Computed properties of BeGa2P2S (P-6m2)

This crystal was derived from BeSc2P2Se (P-6m2; itself a randomly generated crystal) by replacing Se by S, then replacing Sc by Lu, then replacing Lu by Ga.

The geometry is from r2SCAN (VASP, 500 eV cutoff) under symmetry constraints. Values from PBE (VASP) and the machine-learned potential SevenNet-0 follow a separate relaxation.

Computing times, on virtual CPUs of a shared server
Method | k-points | One run
r2SCAN (VASP) | 11×11×4 | 2.8 min on 1 CPU
PBE (VASP) | 11×11×4 | 1.8 min on 1 CPU
revTPSS (VASP) | 11×11×4 | 2.5 min on 2 CPUs
SevenNet-0 | n/a | under 1 s on 1 CPU
One run is the wall time to compute the 6-atom cell from scratch, at fixed geometry with those k-points, plus any analysis of its bands, orbitals and charges, which differs between methods.

A machine-learned potential finds that this structure, once disturbed, distorts and gains at least 142 meV per atom. The density of states is a broadened average over interpolated bands, and can be 20% or more from the value at the Fermi level itself. The formation energy's elemental references include orthorhombic P and the S8 molecule.

The crystal is hexagonal (P-6m2). Its primitive cell in JSON:
{"lattice_angstrom": [[3.7525, 0.0, 0.0], [-1.8762, 3.2498, 0.0], [0.0, 0.0, 9.3801]], "species": ["Be", "P", "P", "Ga", "Ga", "S"], "fractional": [[0.6667, 0.3333, 0.5], [0.6667, 0.3333, 0.2866], [0.6667, 0.3333, 0.7134], [0.3333, 0.6667, 0.1818], [0.3333, 0.6667, 0.8182], [0.0, 0.0, 0.0]]}

At 0 K, SevenNet-0 finds it unstable, with imaginary vibration at the zone centre (down to 100i cm⁻¹).

Property | Method and value
Band gap (eV) | r2SCAN gives 0.04, PBE gives 0.00
Formation energy (eV/atom) | r2SCAN gives −0.098, PBE gives −0.018, SevenNet-0 gives −0.090
Volume per atom (Å³) | r2SCAN gives 19.06, PBE gives 19.51, SevenNet-0 gives 19.56
Density of states at E_F (states/eV per atom) | PBE gives 0.16